Relaxed surfaces of HoPdGa2 (Cmcm)

Miller indices refer to the conventional cell with roughly a = 4.4 Å, b = 10.1 Å, c = 6.5 Å. A slab's termination, or an adsorbate's site, needn't be the most stable one. Unless it was free, the lattice is the bulk crystal's, which may come from another functional.

A (010) slab (8 Ga, 4 Ho and 4 Pd atoms), relaxed in RPBE:
16
Lattice="4.4544 0 0 0 6.7052 0 0 0 23.7925" pbc="T T F"
Ho 0 5.029 7.881
Ga 2.227 0.367 8.067
Ga 2.227 2.986 8.067
Pd 0 1.676 8.8
Pd 2.227 5.029 9.93
Ga 0 3.681 10.588
Ga 0 6.377 10.588
Ho 2.227 1.676 11.042
Ho 2.227 5.029 12.75
Ga 0 0.328 13.204
Ga 0 3.025 13.204
Pd 2.227 1.676 13.863
Pd 0 5.029 14.992
Ga 2.227 3.719 15.726
Ga 2.227 6.339 15.726
Ho 0 1.676 15.911

A (010) slab with O added as an adsorbate (16 Ga, 8 Ho, 1 O and 8 Pd atoms), relaxed in RPBE with the first 16 atoms held:
33
Lattice="4.4544 6.7052 0 -4.4544 6.7052 0 0 0 23.7925" pbc="T T F"
Ho 0 5.029 6.631
Ho 0 11.734 6.631
Ga -2.227 7.072 6.817
Ga 2.227 7.072 6.817
Ga -2.227 9.691 6.817
Ga 2.227 9.691 6.817
Pd 0 1.676 7.55
Pd 0 8.381 7.55
Pd -2.227 5.029 8.68
Pd 2.227 5.029 8.68
Ga 0 3.681 9.338
Ga 0 6.377 9.338
Ga 0 10.386 9.338
Ga 0 13.082 9.338
Ho -2.227 8.381 9.792
Ho 2.227 8.381 9.792
Ho 2.227 5.024 11.432
Ho -2.227 5.032 11.514
Ga 0 0.337 12.009
Ga 0.038 3.02 11.989
Ga 0 7.042 12.009
Ga -0.038 9.725 11.989
Pd 2.227 8.432 12.568
Pd -2.227 8.334 12.675
Pd 0.007 5.034 13.75
Pd -0.006 11.739 13.75
Ga 2.228 6.236 14.296
Ga 2.228 3.608 14.383
Ga -2.227 4.077 14.422
Ga -2.227 6.617 14.669
Ho -0.353 1.78 14.858
Ho 0.354 8.486 14.858
O 2.227 9.261 15.685

A (010) slab with O added as an adsorbate (16 Ga, 8 Ho, 1 O and 8 Pd atoms), relaxed in RPBE with the first 16 atoms held:
33
Lattice="4.4544 6.7052 0 -4.4544 6.7052 0 0 0 23.7925" pbc="T T F"
Ho 0 5.029 6.631
Ho 0 11.734 6.631
Ga -2.227 7.072 6.817
Ga 2.227 7.072 6.817
Ga -2.227 9.691 6.817
Ga 2.227 9.691 6.817
Pd 0 1.676 7.55
Pd 0 8.381 7.55
Pd -2.227 5.029 8.68
Pd 2.227 5.029 8.68
Ga 0 3.681 9.338
Ga 0 6.377 9.338
Ga 0 10.386 9.338
Ga 0 13.082 9.338
Ho -2.227 8.381 9.792
Ho 2.227 8.381 9.792
Ho 2.227 4.978 11.425
Ho -2.227 5.08 11.425
Ga -0.003 0.343 12.037
Ga -0.003 3.01 12.037
Ga 0.003 7.048 12.037
Ga 0.003 9.715 12.037
Pd -2.227 8.381 12.667
Pd 2.227 8.381 12.698
Pd 0 5.029 13.758
Pd 0 11.734 13.758
Ga -2.227 3.886 14.186
Ga 2.227 6.172 14.186
Ga 2.227 3.561 14.515
Ga -2.227 6.497 14.515
Ho -0.44 1.676 15.135
Ho 0.44 8.381 15.135
O 2.227 8.381 16.21

A (010) slab (16 Ga, 8 Ho and 8 Pd atoms), relaxed in RPBE with the first 16 atoms held:
32
Lattice="4.4544 6.7052 0 -4.4544 6.7052 0 0 0 23.7925" pbc="T T F"
Ho 0 5.029 6.631
Ho 0 11.734 6.631
Ga -2.227 7.072 6.817
Ga 2.227 7.072 6.817
Ga -2.227 9.691 6.817
Ga 2.227 9.691 6.817
Pd 0 1.676 7.55
Pd 0 8.381 7.55
Pd -2.227 5.029 8.68
Pd 2.227 5.029 8.68
Ga 0 3.681 9.338
Ga 0 6.377 9.338
Ga 0 10.386 9.338
Ga 0 13.082 9.338
Ho -2.227 8.381 9.792
Ho 2.227 8.381 9.792
Ho -2.227 5.028 11.502
Ho 2.227 5.031 11.499
Ga -0.003 0.329 11.956
Ga 0.004 3.024 11.956
Ga 0.003 7.035 11.956
Ga -0.004 9.729 11.956
Pd -2.227 8.374 12.608
Pd 2.227 8.389 12.602
Pd 0 5.03 13.743
Pd 0 11.735 13.743
Ga -2.227 3.722 14.478
Ga 2.227 3.716 14.468
Ga -2.227 6.339 14.479
Ga 2.227 6.339 14.467
Ho -0.004 1.678 14.659
Ho 0.004 8.383 14.659

A (010) slab with CO added as an adsorbate (1 C, 16 Ga, 8 Ho, 1 O and 8 Pd atoms), relaxed in RPBE with the first 16 atoms held:
34
Lattice="4.4544 6.7052 0 -4.4544 6.7052 0 0 0 23.7925" pbc="T T F"
Ho 0 5.029 6.631
Ho 0 11.734 6.631
Ga -2.227 7.072 6.817
Ga 2.227 7.072 6.817
Ga -2.227 9.691 6.817
Ga 2.227 9.691 6.817
Pd 0 1.676 7.55
Pd 0 8.381 7.55
Pd -2.227 5.029 8.68
Pd 2.227 5.029 8.68
Ga 0 3.681 9.338
Ga 0 6.377 9.338
Ga 0 10.386 9.338
Ga 0 13.082 9.338
Ho -2.227 8.381 9.792
Ho 2.227 8.381 9.792
Ho -2.223 5.039 11.48
Ho 2.231 5.018 11.48
Ga -0.003 0.328 11.996
Ga -0.003 3.025 11.996
Ga 0.002 7.044 11.969
Ga 0.002 9.719 11.97
Pd -2.233 8.381 12.605
Pd 2.221 8.382 12.614
Pd 0.096 5.072 13.765
Pd 0.096 11.691 13.765
Ga -2.097 3.703 14.345
Ga 2.358 6.355 14.345
Ga 2.26 3.711 14.474
Ga -2.194 6.347 14.474
Ho -0.014 1.676 14.837
Ho 0.004 8.382 14.794
C 2.404 8.382 15.988
O 1.353 8.382 16.662

A (010) slab with CO added as an adsorbate (1 C, 16 Ga, 8 Ho, 1 O and 8 Pd atoms), relaxed in RPBE with the first 16 atoms held:
34
Lattice="4.4544 6.7052 0 -4.4544 6.7052 0 0 0 23.7925" pbc="T T F"
Ho 0 5.029 6.631
Ho 0 11.734 6.631
Ga -2.227 7.072 6.817
Ga 2.227 7.072 6.817
Ga -2.227 9.691 6.817
Ga 2.227 9.691 6.817
Pd 0 1.676 7.55
Pd 0 8.381 7.55
Pd -2.227 5.029 8.68
Pd 2.227 5.029 8.68
Ga 0 3.681 9.338
Ga 0 6.377 9.338
Ga 0 10.386 9.338
Ga 0 13.082 9.338
Ho -2.227 8.381 9.792
Ho 2.227 8.381 9.792
Ho -2.224 5.031 11.496
Ho 2.224 5.031 11.496
Ga 0 7.047 11.945
Ga 0 0.336 11.97
Ga 0 3.022 11.97
Ga 0 9.729 11.955
Pd -2.225 8.389 12.618
Pd 2.225 8.389 12.618
Pd 0 5.062 13.714
Pd 0 11.728 13.742
Ga -2.24 6.355 14.446
Ga 2.24 6.355 14.446
Ga -2.214 3.728 14.475
Ga 2.214 3.728 14.475
Ho 0 8.385 14.666
Ho 0 1.728 14.756
C 0 3.041 16.834
O 0 3.659 17.812
